Relaxed point defects in CdSbP (C2)

Each is one defect in a periodic cell, named by the atoms that it adds and removes. Nearby atoms may have rearranged, and its site needn't be the most stable one. Unless it was free, the lattice is the bulk crystal's, which may come from another functional.

One interstitial Sb atom (Cd16P16Sb17, charge -1), relaxed in r2SCAN+rVV10:
49
Lattice="0 11.4946 0 -0.227 0 -11.54 -9.3845 5.7473 5.8299" pbc="T T T"
Sb -0.729 7.565 -10.282
Cd -3.681 9.249 -8.816
Cd -1.32 3.603 -8.665
Sb -6.66 7.638 -7.1
Sb -1.839 7.68 -7.117
Sb -4.203 13.447 -7.034
P -5.373 9.835 -6.938
P -0.683 9.927 -6.798
P -2.993 4.171 -6.738
P -7.799 15.573 -6.749
Cd -4.902 5.755 -5.841
Cd -0.155 5.804 -5.778
Cd -2.545 11.478 -5.695
Cd -7.013 11.466 -5.581
P -4.389 9.803 -4.997
P -6.724 4.164 -4.829
P -1.937 4.157 -4.806
P -8.973 9.92 -4.714
Sb -3.137 7.623 -4.607
Sb -0.804 1.888 -4.47
Sb -7.797 7.66 -4.474
Sb -5.374 13.51 -4.454
Cd -1.011 8.82 -3.045
Cd -8.372 15.09 -2.866
Cd -3.563 3.734 -2.823
Cd -5.97 9.406 -2.81
Sb -4.032 11.335 -1.86
Sb -1.858 1.894 -1.28
Sb -4.128 7.51 -1.32
Sb -6.558 13.509 -1.337
Sb -8.954 7.677 -1.201
P -2.54 9.467 -1.138
P -5.306 4.188 -0.934
P -0.514 4.16 -0.865
P -7.767 9.885 -0.905
Cd -2.367 5.749 0.034
Cd -7.157 5.809 -0.017
Cd -4.994 11.616 0.723
P -1.732 9.779 0.847
P -8.986 15.673 0.943
P -4.258 4.183 1.004
P -6.766 9.818 1.042
Sb -5.388 7.671 1.227
Sb -7.721 13.442 1.209
Sb -2.963 2.006 1.334
Cd -5.885 15.033 2.918
Cd -8.377 9.3 2.995
Sb -8.571 13.234 4.565
Cd -9.365 5.802 5.735

One interstitial Sb atom (Cd16P16Sb17, charge -3), loosely relaxed in r2SCAN+rVV10:
49
Lattice="0 11.4946 0 -0.227 0 -11.54 -9.3845 5.7473 5.8299" pbc="T T T"
Sb -0.764 7.599 -10.26
Cd -1.343 3.561 -8.649
Cd -3.728 9.604 -8.518
Sb -4.264 13.786 -7.064
Sb -6.788 7.487 -6.989
Sb -1.829 7.757 -6.991
Cd -2.474 11.547 -6.963
P -2.892 4.417 -6.723
P -0.432 9.895 -6.742
P -5.565 9.704 -6.6
Cd -7.21 11.552 -5.767
Cd -4.923 5.778 -5.619
P -6.803 4.157 -4.874
P -1.832 4.296 -4.801
P -9.024 9.848 -4.696
P -4.676 9.499 -4.625
Sb -5.346 13.419 -4.458
Sb -0.71 2.042 -4.417
Sb -8.034 7.5 -4.428
Sb -3.073 7.554 -4.426
Sb -3.067 11.443 -4.228
Cd -1.265 9.539 -3.009
Cd -3.599 3.724 -2.947
Cd -8.284 15.09 -2.878
Cd -6.191 8.952 -2.695
Sb -6.411 13.398 -1.302
Sb -1.851 2.022 -1.23
Sb -4.125 7.625 -1.165
Sb -8.936 7.666 -1.119
P -5.277 4.186 -0.997
P -0.514 4.173 -0.89
P -2.854 9.789 -0.902
P -7.657 9.89 -0.838
Cd -0.205 11.487 -0.078
Cd -4.689 11.474 -0.031
Cd -9.389 11.663 -0.005
Cd -7.053 5.841 0.068
Cd -2.356 5.76 0.119
P -4.258 4.19 0.95
P -1.825 9.767 1.007
P -8.77 15.621 1.016
P -6.549 9.905 1.067
Sb -7.57 13.403 1.329
Sb -3.051 1.956 1.355
Sb -5.32 7.692 1.423
Cd -5.922 3.742 2.944
Cd -8.26 9.316 2.981
Sb -8.781 13.378 4.494
P -7.719 15.682 4.795

One interstitial Sb atom (Cd16P16Sb17, charge +2, atomic moments summing to 0.5 μB), relaxed in r2SCAN+rVV10:
49
Lattice="0 11.4946 0 -0.227 0 -11.54 -9.3845 5.7473 5.8299" pbc="T T T"
Cd -0.346 11.438 -11.459
Sb -0.802 7.609 -10.287
Cd -1.388 3.365 -8.768
Cd -3.754 9.209 -8.697
Sb -1.867 7.518 -7.159
Sb -6.616 7.499 -7.094
Sb -4.269 13.296 -7.065
P -3.037 4.01 -6.87
P -5.419 9.724 -6.794
P -0.72 9.746 -6.779
Cd -4.906 5.591 -5.768
Cd -2.531 11.403 -5.818
Cd -7.191 11.365 -5.728
P -1.811 3.935 -5.055
P -4.345 9.739 -4.869
P -6.815 15.519 -4.86
P -9.11 9.783 -4.836
Sb -0.676 1.726 -4.641
Sb -3.127 7.504 -4.637
Sb -7.893 7.552 -4.575
Sb -5.51 13.337 -4.509
Sb -3.543 3.971 -3.003
Cd -6.019 9.259 -2.982
Cd -1.344 9.353 -2.968
Cd -8.345 15.111 -2.797
Cd -1.812 6.162 -2.145
Sb -1.907 2.029 -1.446
Sb -8.849 7.5 -1.371
Sb -4.269 7.559 -1.304
Sb -6.541 13.375 -1.274
P -0.428 4.076 -1.098
P -7.644 9.732 -1.054
P -3 9.757 -1.05
P -5.417 4.114 -0.877
Cd -9.442 11.396 -0.148
Cd -4.795 11.444 -0.108
Cd -7.264 5.66 0.129
Cd -2.685 5.853 0.805
P -6.598 9.784 0.877
P -1.918 9.756 0.867
P -4.382 3.992 1.034
P -9.042 15.447 0.983
Sb -3.052 13.332 1.14
Sb -5.44 7.541 1.278
Sb -7.8 13.243 1.281
Cd -8.215 9.136 2.814
Cd -5.975 14.852 2.952
Sb -8.716 13.247 4.527
P -7.683 15.568 4.768

One interstitial Sb atom (Cd16P16Sb17, charge +4, atomic moments summing to 0.5 μB), loosely relaxed in r2SCAN+rVV10:
49
Lattice="0 11.4946 0 -0.227 0 -11.54 -9.3845 5.7473 5.8299" pbc="T T T"
Cd -0.234 11.417 -11.333
Sb -0.867 7.577 -10.189
Cd -1.289 3.27 -8.723
Cd -3.8 9.52 -8.668
Cd -4.326 6.082 -8.118
Sb -1.895 7.62 -7.096
Sb -6.586 7.528 -6.979
Sb -4.336 13.333 -6.922
P -3.146 4.075 -6.663
P -5.427 9.778 -6.712
P -0.725 9.877 -6.728
P -7.776 15.621 -6.632
Cd -7.289 11.412 -5.821
Cd -2.529 11.495 -5.709
P -1.749 4.22 -4.949
P -4.354 9.804 -4.79
P -8.985 9.749 -4.725
P -6.786 15.469 -4.702
Sb -4.289 5.162 -4.496
Sb -2.921 7.763 -4.474
Sb -0.81 1.925 -4.442
Sb -7.772 7.503 -4.381
Sb -5.577 13.234 -4.366
Cd -5.944 9.182 -2.831
Cd -1.198 9.542 -2.721
Cd -8.407 14.966 -2.732
Cd -3.767 3.035 -2.526
Sb -4.057 7.57 -1.271
Sb -8.892 7.653 -1.156
Sb -1.69 1.844 -1.135
Sb -6.553 13.458 -1.06
P -0.471 4.045 -0.919
P -7.587 9.831 -0.941
P -2.956 9.826 -0.896
P -5.363 4.193 -0.757
Cd -9.356 11.557 -0.298
Cd -2.316 5.666 0.017
Cd -4.788 11.489 -0.007
Cd -7.258 5.734 0.254
P -1.862 9.787 1.009
P -6.609 9.891 1.02
P -4.231 4.119 1.131
P -9.075 15.561 1.055
Sb -5.406 7.662 1.196
Sb -7.888 13.329 1.434
Sb -3.056 13.351 1.368
Cd -8.219 9.187 2.966
Cd -5.97 14.832 2.976
Sb -8.784 13.402 4.617

One interstitial Sb atom (Cd16P16Sb17, charge -2, atomic moments summing to 0.5 μB), loosely relaxed in r2SCAN+rVV10:
49
Lattice="0 11.4946 0 -0.227 0 -11.54 -9.3845 5.7473 5.8299" pbc="T T T"
Sb -0.79 7.628 -10.237
Cd -1.343 3.569 -8.671
Cd -3.743 9.429 -8.477
Sb -4.276 13.702 -7.077
Sb -6.716 7.551 -6.999
Sb -1.832 7.729 -6.987
P -0.446 9.875 -6.787
Cd -2.401 11.568 -6.83
P -2.918 4.334 -6.736
P -7.923 15.699 -6.749
P -5.526 9.769 -6.59
Cd -7.231 11.582 -5.72
Cd -4.892 5.77 -5.642
P -6.776 4.169 -4.885
P -1.857 4.25 -4.812
P -9.031 9.859 -4.722
P -4.654 9.491 -4.619
Sb -8.011 7.524 -4.461
Sb -5.347 13.419 -4.458
Sb -0.705 2.019 -4.446
Sb -3.058 7.54 -4.415
Sb -3.096 11.414 -4.141
Cd -1.259 9.527 -2.969
Cd -3.603 3.726 -2.938
Cd -8.26 15.087 -2.901
Cd -6.184 8.946 -2.7
Sb -1.829 2.03 -1.257
Sb -6.421 13.411 -1.301
Sb -8.926 7.683 -1.151
Sb -4.098 7.662 -1.162
P -5.276 4.187 -1.001
P -0.508 4.19 -0.922
P -7.656 9.908 -0.859
P -2.86 9.842 -0.838
Cd -0.195 11.495 -0.055
Cd -7.061 5.837 0.013
Cd -4.719 11.5 -0.016
Cd -9.416 11.621 0.031
Cd -2.353 5.767 0.103
P -4.257 4.185 0.949
P -8.814 15.657 0.98
P -1.856 9.814 1.092
P -6.561 9.908 1.052
Sb -3.034 1.969 1.311
Sb -7.627 13.439 1.298
Sb -5.346 7.685 1.388
Cd -5.928 3.696 2.923
Cd -8.257 9.29 2.96
Sb -8.806 13.422 4.515

One interstitial P atom (Cd16P17Sb16, charge +1), loosely relaxed in r2SCAN+rVV10:
49
Lattice="0 11.4946 0 -0.227 0 -11.54 -9.3845 5.7473 5.8299" pbc="T T T"
P -2.016 9.928 -10.258
Sb -0.842 7.654 -10.247
Cd -1.355 3.562 -8.69
Cd -3.757 9.243 -8.52
Sb -1.844 7.619 -7.051
Sb -4.218 13.363 -7.064
Sb -6.65 7.605 -7.031
P -3.022 4.102 -6.793
P -0.621 9.854 -6.812
P -5.474 9.832 -6.712
P -7.646 15.569 -6.725
Cd -4.885 5.705 -5.909
Cd -2.506 11.418 -5.804
Cd -7.307 11.463 -5.752
Cd -9.511 17.16 -5.771
P -1.954 4.134 -4.871
P -6.625 4.026 -4.791
P -9.144 9.787 -4.831
P -4.388 9.831 -4.804
Sb -0.835 1.867 -4.532
Sb -7.88 7.592 -4.476
Sb -3.165 7.611 -4.536
Sb -5.435 13.27 -4.497
Cd -1.092 8.942 -3.163
Cd -3.853 3.979 -3.139
Cd -8.326 15.038 -2.876
Cd -5.998 9.28 -2.819
P -1.704 11.17 -1.903
Sb -2.326 2.121 -1.446
Sb -6.438 13.403 -1.337
Sb -8.925 7.647 -1.237
Sb -3.986 7.864 -1.223
P -0.594 4.025 -1.036
P -5.328 4.177 -1.012
P -7.704 9.857 -0.93
P -3.036 10.126 -0.496
Cd -7.084 5.831 -0.029
Cd -2.346 5.792 -0.015
Cd -9.483 11.525 0.055
Cd -5.002 11.599 0.401
P -4.213 4.166 0.917
P -8.864 15.636 0.89
P -6.705 9.802 1.024
Sb -7.677 13.413 1.214
Sb -3.021 1.914 1.29
Sb -5.331 7.667 1.279
Cd -8.345 9.121 2.903
Cd -5.829 14.983 2.855
Sb -8.764 13.435 4.568

One interstitial P atom (Cd16P17Sb16, charge +3), loosely relaxed in r2SCAN+rVV10:
49
Lattice="0 11.4946 0 -0.227 0 -11.54 -9.3845 5.7473 5.8299" pbc="T T T"
P -2.018 9.948 -10.313
Sb -0.895 7.667 -10.241
Cd -1.348 3.556 -8.681
Cd -3.767 9.261 -8.556
Sb -6.639 7.636 -7.056
Sb -1.836 7.645 -7.096
Sb -4.171 13.371 -7.031
P -3.023 4.124 -6.791
P -0.621 9.865 -6.781
P -5.46 9.865 -6.725
P -7.69 15.565 -6.734
Cd -4.895 5.721 -5.948
Cd -0.123 5.79 -5.744
Cd -2.484 11.421 -5.69
Cd -7.294 11.456 -5.671
Cd -9.543 17.196 -5.724
P -1.972 4.161 -4.866
P -6.654 4.079 -4.815
P -9.152 9.803 -4.827
P -4.372 9.821 -4.833
Sb -0.821 1.91 -4.522
Sb -7.873 7.612 -4.496
Sb -3.16 7.575 -4.537
Sb -5.473 13.327 -4.478
Cd -3.836 3.937 -3.114
Cd -1.085 8.865 -3.141
Cd -8.336 15.013 -2.867
Cd -5.986 9.259 -2.839
P -1.697 11.146 -1.939
Sb -2.266 2.093 -1.421
Sb -8.91 7.637 -1.273
Sb -3.98 7.839 -1.261
Sb -6.455 13.39 -1.34
P -0.577 4.032 -1.039
P -5.324 4.14 -0.986
P -7.725 9.863 -0.976
P -3.056 10.116 -0.547
Cd -7.097 5.824 0.018
Cd -2.352 5.778 -0.033
Cd -5.001 11.596 0.375
P -4.208 4.163 0.911
P -8.875 15.635 0.917
P -6.716 9.809 0.968
Sb -7.686 13.396 1.238
Sb -5.332 7.685 1.26
Sb -3.068 1.893 1.354
Cd -8.304 9.179 2.905
Cd -5.804 14.903 2.863
Sb -8.714 13.398 4.55

One interstitial P atom (Cd16P17Sb16, charge -1), loosely relaxed in r2SCAN+rVV10:
49
Lattice="0 11.4946 0 -0.227 0 -11.54 -9.3845 5.7473 5.8299" pbc="T T T"
Sb -0.789 7.596 -10.301
Cd -3.697 9.25 -8.762
Cd -1.34 3.569 -8.685
Sb -6.652 7.644 -7.071
Sb -1.859 7.675 -7.087
Sb -4.218 13.429 -7.041
P -5.386 9.849 -6.871
P -3.007 4.154 -6.752
P -0.676 9.914 -6.805
P -7.786 15.584 -6.736
Cd -4.898 5.748 -5.819
Cd -0.147 5.794 -5.777
Cd -9.564 5.829 -5.733
Cd -7.124 11.465 -5.67
Cd -2.517 11.497 -5.722
P -4.364 9.842 -4.941
P -6.708 4.12 -4.816
P -1.948 4.143 -4.821
P -9.03 9.894 -4.759
Sb -3.148 7.64 -4.568
Sb -0.761 1.898 -4.516
Sb -5.412 13.435 -4.473
Sb -7.777 7.68 -4.448
Cd -1.06 8.967 -3.024
Cd -8.363 14.995 -2.861
Cd -3.578 3.601 -2.848
Cd -5.806 9.698 -2.725
P -3.854 11.208 -1.669
Sb -1.93 1.755 -1.332
Sb -4.147 7.555 -1.316
Sb -6.519 13.474 -1.29
Sb -8.9 7.689 -1.249
P -2.608 9.558 -1.105
P -5.3 4.181 -0.952
P -0.57 4.069 -0.913
P -7.719 9.904 -0.927
Cd -2.362 5.741 -0.065
Cd -7.141 5.805 -0.014
Cd -4.98 11.612 0.571
P -1.76 9.828 0.891
P -8.979 15.669 0.937
P -4.245 4.183 0.982
P -6.736 9.837 1.036
Sb -5.38 7.675 1.247
Sb -7.743 13.45 1.228
Sb -2.989 1.983 1.292
Cd -5.883 15.024 2.904
Cd -8.364 9.305 2.987
Sb -8.636 13.292 4.542

One interstitial P atom (Cd16P17Sb16, charge -3), loosely relaxed in r2SCAN+rVV10:
49
Lattice="0 11.4946 0 -0.227 0 -11.54 -9.3845 5.7473 5.8299" pbc="T T T"
Sb -0.759 7.583 -10.234
Cd -1.337 3.544 -8.599
Cd -3.681 9.76 -8.51
Sb -6.745 7.49 -6.958
Sb -1.843 7.732 -7.001
Sb -4.224 13.706 -6.994
Cd -2.417 11.54 -6.76
P -2.928 4.383 -6.678
P -0.431 9.864 -6.733
P -7.865 15.626 -6.684
P -5.574 9.727 -6.633
Cd -7.25 11.542 -5.791
Cd -4.928 5.766 -5.519
P -6.709 4.035 -4.821
P -1.854 4.24 -4.762
P -4.631 9.56 -4.657
P -9.041 9.832 -4.689
Sb -0.813 1.933 -4.466
Sb -7.975 7.53 -4.389
Sb -3.057 7.574 -4.424
Sb -5.281 13.239 -4.399
P -3.323 11.242 -4.346
Cd -1.455 9.844 -3.134
Cd -3.592 3.582 -2.891
Cd -8.249 15.064 -2.855
Cd -6.148 9.07 -2.687
Sb -1.809 1.938 -1.196
Sb -4.107 7.645 -1.185
Sb -6.43 13.376 -1.223
Sb -8.882 7.674 -1.108
P -5.262 4.144 -0.946
P -0.524 4.118 -0.891
P -2.838 9.819 -0.92
P -7.642 9.895 -0.794
Cd -0.097 11.45 0.01
Cd -4.685 11.459 0.048
Cd -9.429 11.632 0.039
Cd -2.349 5.749 0.108
Cd -7.039 5.829 0.126
P -4.228 4.157 0.995
P -1.796 9.766 0.987
P -6.55 9.874 1.118
P -8.822 15.631 1.051
Sb -3.014 1.924 1.382
Sb -5.27 7.677 1.423
Sb -7.637 13.399 1.392
Cd -5.889 3.638 2.977
Cd -8.314 9.148 2.955
Sb -8.797 13.375 4.518

One interstitial P atom (Cd16P17Sb16, charge +2, atomic moments summing to 0.5 μB), loosely relaxed in r2SCAN+rVV10:
49
Lattice="0 11.4946 0 -0.227 0 -11.54 -9.3845 5.7473 5.8299" pbc="T T T"
P -2.017 9.936 -10.265
Sb -0.87 7.658 -10.247
Cd -1.351 3.565 -8.687
Cd -3.769 9.238 -8.533
Sb -1.842 7.624 -7.07
Sb -4.205 13.379 -7.051
Sb -6.644 7.613 -7.042
P -3.018 4.116 -6.789
P -0.621 9.851 -6.804
P -5.468 9.843 -6.716
P -7.67 15.575 -6.728
Cd -4.883 5.716 -5.917
Cd -2.5 11.42 -5.796
Cd -7.305 11.459 -5.732
Cd -9.521 17.178 -5.703
P -1.96 4.141 -4.864
P -6.637 4.048 -4.803
P -9.152 9.799 -4.833
P -4.376 9.835 -4.818
Sb -0.837 1.875 -4.534
Sb -7.869 7.613 -4.484
Sb -3.158 7.601 -4.534
Sb -5.46 13.288 -4.489
Cd -1.089 8.934 -3.159
Cd -3.853 3.965 -3.138
Cd -8.326 15.013 -2.872
Cd -5.988 9.283 -2.827
P -1.681 11.157 -1.89
Sb -2.302 2.106 -1.435
Sb -8.917 7.646 -1.256
Sb -6.441 13.39 -1.335
Sb -3.982 7.857 -1.241
P -0.587 4.024 -1.044
P -5.325 4.156 -1.004
P -7.711 9.861 -0.949
P -3.04 10.12 -0.505
Cd -7.088 5.828 -0.025
Cd -2.35 5.784 -0.032
Cd -9.494 11.526 0.078
Cd -5.002 11.594 0.401
P -4.212 4.165 0.91
P -8.865 15.637 0.893
P -6.711 9.799 1.002
Sb -7.683 13.406 1.223
Sb -3.045 1.905 1.323
Sb -5.332 7.668 1.268
Cd -8.33 9.129 2.9
Cd -5.826 14.956 2.852
Sb -8.744 13.426 4.558

Cd in place of one Sb atom (Cd17P16Sb15, charge +1), relaxed in r2SCAN+rVV10:
48
Lattice="0 11.4946 0 -0.227 0 -11.54 -9.3845 5.7473 5.8299" pbc="T T T"
Cd -0.233 0.01 -11.519
Sb -0.947 7.564 -10.104
Cd -3.855 9.665 -8.777
Cd -1.327 3.486 -8.646
Sb -6.621 7.613 -7.058
Sb -4.251 13.383 -7.05
Cd -1.648 7.834 -6.907
P -0.58 10.144 -6.881
P -3.042 4.11 -6.773
P -5.357 9.787 -6.715
P -7.853 15.547 -6.675
Cd -4.908 5.696 -5.811
Cd -2.506 11.518 -5.754
Cd -7.212 11.44 -5.699
P -2.04 4.046 -4.82
P -6.718 4.061 -4.797
P -4.197 9.728 -4.838
P -9.073 9.846 -4.776
Sb -0.716 1.885 -4.525
Sb -3.075 7.442 -4.488
Sb -7.838 7.631 -4.481
Sb -5.477 13.343 -4.496
Cd -5.939 9.234 -2.905
Cd -1.251 9.194 -2.904
Cd -3.655 3.46 -2.837
Cd -8.336 14.986 -2.846
Sb -1.745 1.896 -1.282
Sb -8.839 7.645 -1.257
Sb -4.133 7.649 -1.257
Sb -6.517 13.372 -1.248
P -0.542 4.117 -0.983
P -2.886 9.844 -0.952
P -7.673 9.909 -1.011
P -5.329 4.104 -0.94
Cd -2.423 5.716 -0.006
Cd -4.73 11.504 0.001
Cd -7.113 5.768 0.133
Cd -9.486 11.343 0.395
P -6.61 9.896 0.92
P -9.04 15.663 0.941
P -4.267 4.083 0.987
P -1.822 9.836 0.984
Sb -2.991 1.894 1.27
Sb -5.365 7.688 1.302
Sb -7.817 13.435 1.256
Cd -8.257 9.261 2.911
Cd -5.94 14.96 2.93
Sb -8.823 13.326 4.641

Cd in place of one Sb atom (Cd17P16Sb15, charge +3), relaxed in r2SCAN+rVV10:
48
Lattice="0 11.4946 0 -0.227 0 -11.54 -9.3845 5.7473 5.8299" pbc="T T T"
Cd -0.243 11.502 -11.516
Sb -0.967 7.535 -10.097
Cd -3.838 9.735 -8.776
Cd -1.284 3.478 -8.664
Sb -6.533 7.628 -7.098
Sb -4.225 13.46 -7.074
Cd -1.625 7.777 -6.932
P -2.989 4.161 -6.752
P -0.575 10.121 -6.804
P -5.337 9.826 -6.721
P -7.868 15.552 -6.657
Cd -4.898 5.698 -5.74
Cd -7.189 11.465 -5.724
Cd -2.527 11.553 -5.7
P -6.729 4.072 -4.786
P -2.014 4.068 -4.795
P -4.231 9.794 -4.816
P -9.043 9.852 -4.836
Sb -0.725 1.886 -4.504
Sb -7.854 7.635 -4.508
Sb -5.484 13.352 -4.467
Sb -3.123 7.515 -4.426
Cd -5.974 9.26 -2.907
Cd -8.361 14.914 -2.851
Cd -3.636 3.461 -2.82
Cd -1.215 9.203 -2.847
Sb -1.75 1.892 -1.273
Sb -4.068 7.659 -1.345
Sb -6.488 13.369 -1.27
Sb -8.847 7.664 -1.242
P -0.571 4.115 -0.993
P -7.666 9.905 -0.999
P -5.324 4.104 -0.931
P -2.879 9.853 -0.908
Cd -2.456 5.713 0.03
Cd -7.104 5.781 0.024
Cd -4.733 11.508 0.041
Cd -9.439 11.328 0.458
P -6.602 9.89 0.932
P -4.298 4.105 1.007
P -1.794 9.826 1.01
P -9.019 15.656 0.96
Sb -3.012 1.92 1.318
Sb -7.796 13.448 1.267
Sb -5.419 7.661 1.352
Cd -8.249 9.233 2.921
Cd -5.96 15.021 2.957
Sb -8.809 13.322 4.635

Cd in place of one Sb atom (Cd17P16Sb15, charge -1), relaxed in r2SCAN+rVV10:
48
Lattice="0 11.4946 0 -0.227 0 -11.54 -9.3845 5.7473 5.8299" pbc="T T T"
Cd -0.245 11.447 -11.516
Sb -0.926 7.663 -10.135
Cd -1.37 3.496 -8.631
Cd -3.717 9.145 -8.61
Cd -1.891 7.801 -7.108
Sb -6.667 7.665 -7.022
Sb -4.239 13.335 -7.017
P -3.043 4.068 -6.727
P -5.432 9.858 -6.716
P -0.486 9.927 -6.729
P -7.773 15.579 -6.701
Cd -4.865 5.758 -5.855
Cd -2.432 11.409 -5.903
Cd -7.259 11.443 -5.66
Cd -0.27 5.824 -5.564
P -4.251 9.758 -4.851
P -2.004 4.033 -4.785
P -6.66 4.09 -4.805
P -9.118 9.835 -4.744
Sb -0.74 1.847 -4.513
Sb -3.036 7.475 -4.502
Sb -7.884 7.613 -4.461
Sb -5.483 13.34 -4.472
Cd -5.974 9.225 -2.895
Cd -1.225 9.2 -2.932
Cd -3.649 3.456 -2.837
Cd -8.306 15.107 -2.841
Sb -1.736 1.907 -1.267
Sb -4.127 7.653 -1.286
Sb -8.859 7.663 -1.233
Sb -6.51 13.388 -1.222
P -0.555 4.139 -0.969
P -2.9 9.865 -1.049
P -7.743 9.951 -1.008
P -5.304 4.114 -0.93
Cd -4.728 11.493 -0.008
Cd -7.101 5.784 0.093
Cd -2.388 5.769 0.06
P -6.649 9.931 0.903
P -1.893 9.875 0.917
P -4.206 4.105 0.982
P -8.892 15.656 1.06
Sb -2.993 1.877 1.272
Sb -5.413 7.73 1.257
Sb -7.729 13.4 1.341
Cd -8.29 9.261 2.89
Cd -5.86 14.969 2.922
Sb -8.792 13.388 4.628

Cd in place of one Sb atom (Cd17P16Sb15, charge -3), relaxed in r2SCAN+rVV10:
48
Lattice="0 11.4946 0 -0.227 0 -11.54 -9.3845 5.7473 5.8299" pbc="T T T"
Sb -0.89 7.68 -10.155
Cd -1.328 3.767 -8.529
Cd -3.619 9.155 -8.496
Cd -1.828 7.654 -7.11
Sb -6.65 7.695 -6.978
Sb -4.276 13.353 -6.983
P -3.089 4.075 -6.672
P -5.46 9.916 -6.681
P -0.597 9.932 -6.725
P -7.744 15.608 -6.711
Cd -2.474 11.46 -5.821
Cd -4.852 5.804 -5.731
Cd -7.311 11.504 -5.7
P -6.687 4.115 -4.779
P -1.962 4.136 -4.781
P -4.331 9.831 -4.779
P -9.135 9.861 -4.728
Sb -0.762 1.906 -4.484
Sb -3.057 7.614 -4.516
Sb -7.905 7.64 -4.427
Sb -5.521 13.359 -4.428
Cd -3.625 3.524 -2.87
Cd -5.969 9.271 -2.863
Cd -1.249 9.256 -2.946
Cd -8.356 15.17 -2.808
Sb -4.125 7.592 -1.303
Sb -1.761 1.899 -1.239
Sb -8.849 7.612 -1.189
Sb -6.509 13.405 -1.217
P -2.941 9.851 -1.059
P -0.564 4.128 -0.958
P -5.27 4.117 -0.91
P -7.555 9.789 -0.886
Cd -9.481 11.487 -0.571
Cd -0.016 11.445 0.004
Cd -2.369 5.782 0.086
Cd -4.723 11.522 0.068
Cd -7.076 5.781 0.235
P -1.911 9.87 0.897
P -4.191 4.101 1.015
P -6.526 9.834 1.043
P -8.918 15.623 1.023
Sb -2.941 1.893 1.337
Sb -5.262 7.638 1.348
Sb -7.842 13.302 1.299
Cd -5.942 14.828 2.849
Cd -8.28 9.259 2.916
Sb -8.817 13.433 4.583

Cd in place of one Sb atom (Cd17P16Sb15, charge +2, atomic moments summing to 0.5 μB), relaxed in r2SCAN+rVV10:
48
Lattice="0 11.4946 0 -0.227 0 -11.54 -9.3845 5.7473 5.8299" pbc="T T T"
Cd -0.237 0.016 -11.512
Sb -0.963 7.551 -10.097
Cd -3.86 9.707 -8.781
Cd -1.31 3.496 -8.652
Sb -6.577 7.618 -7.07
Sb -4.231 13.431 -7.051
Cd -1.619 7.79 -6.913
P -3.009 4.146 -6.752
P -0.573 10.134 -6.827
P -5.352 9.811 -6.718
P -7.86 15.56 -6.662
Cd -4.9 5.699 -5.757
Cd -7.198 11.458 -5.71
Cd -2.515 11.541 -5.719
P -6.726 4.066 -4.786
P -2.021 4.065 -4.795
P -4.218 9.772 -4.827
P -9.056 9.858 -4.794
Sb -0.716 1.89 -4.511
Sb -7.84 7.641 -4.496
Sb -5.472 13.354 -4.482
Sb -3.1 7.496 -4.443
Cd -1.226 9.216 -2.863
Cd -5.958 9.252 -2.903
Cd -3.643 3.463 -2.826
Cd -8.354 14.933 -2.843
Sb -1.748 1.9 -1.27
Sb -4.093 7.662 -1.296
Sb -6.503 13.37 -1.252
Sb -8.85 7.661 -1.249
P -0.55 4.119 -0.98
P -7.668 9.907 -0.999
P -5.324 4.103 -0.935
P -2.878 9.862 -0.926
Cd -2.439 5.711 0.011
Cd -7.104 5.779 0.048
Cd -4.731 11.508 0.027
Cd -9.451 11.338 0.443
P -6.602 9.89 0.93
P -4.282 4.096 0.998
P -1.809 9.837 1.004
P -9.025 15.664 0.961
Sb -3.001 1.91 1.3
Sb -5.385 7.673 1.31
Sb -7.794 13.452 1.266
Cd -8.245 9.242 2.927
Cd -5.941 15.003 2.954
Sb -8.815 13.333 4.648

Cd in place of one Sb atom (Cd17P16Sb15, charge -2, atomic moments summing to 0.5 μB), relaxed in r2SCAN+rVV10:
48
Lattice="0 11.4946 0 -0.227 0 -11.54 -9.3845 5.7473 5.8299" pbc="T T T"
Cd -0.258 11.46 -11.518
Sb -0.919 7.667 -10.115
Cd -1.327 3.675 -8.559
Cd -3.651 9.211 -8.513
Cd -1.771 7.698 -7.125
Sb -6.66 7.674 -6.992
Sb -4.25 13.38 -6.996
P -3.05 4.097 -6.686
P -5.457 9.891 -6.685
P -0.585 9.988 -6.748
P -7.792 15.591 -6.688
Cd -4.875 5.769 -5.776
Cd -2.478 11.475 -5.805
Cd -7.284 11.494 -5.655
P -6.695 4.106 -4.779
P -1.946 4.136 -4.78
P -4.334 9.841 -4.792
P -9.12 9.849 -4.729
Sb -3.102 7.615 -4.575
Sb -0.75 1.903 -4.493
Sb -7.891 7.631 -4.435
Sb -5.49 13.374 -4.444
Cd -3.614 3.537 -2.863
Cd -5.967 9.246 -2.864
Cd -1.249 9.203 -2.947
Cd -8.337 15.115 -2.798
Sb -1.753 1.909 -1.25
Sb -4.118 7.613 -1.275
Sb -8.847 7.613 -1.204
Sb -6.495 13.407 -1.207
P -0.553 4.133 -0.956
P -2.92 9.858 -1.037
P -5.269 4.119 -0.905
P -7.589 9.814 -0.919
Cd -9.504 11.505 -0.41
Cd -2.375 5.764 0.078
Cd -4.721 11.513 0.071
Cd -7.082 5.773 0.191
P -1.909 9.872 0.925
P -4.197 4.099 1.021
P -6.55 9.853 1.006
P -8.933 15.63 1.014
Sb -2.95 1.89 1.319
Sb -5.291 7.654 1.333
Sb -7.831 13.326 1.301
Cd -8.275 9.272 2.91
Cd -5.95 14.842 2.873
Sb -8.81 13.391 4.61
